Relaxed crystal structures

Y4InTe3 (Pm-3m), relaxed in r2SCAN+rVV10:
{"group": "Pm-3m", "cell": {"a": 6.155}, "sites": [["In", "1a", 0, 0, 0], ["Te", "3c", 0, 0.5, 0.5], ["Y", "1b", 0.5, 0.5, 0.5], ["Y", "3d", 0.5, 0, 0]]}

Y4AsTe3 (R-3m), relaxed in r2SCAN+rVV10:
{"group": "R-3m", "cell": {"a": 4.242, "c": 42.862}, "sites": [["As", "3a", 0, 0, 0], ["Te", "3b", 0, 0, 0.5], ["Te", "6c", 0, 0, 0.2522], ["Y", "6c", 0, 0, 0.3681], ["Y", "6c", 0, 0, 0.1253]]}
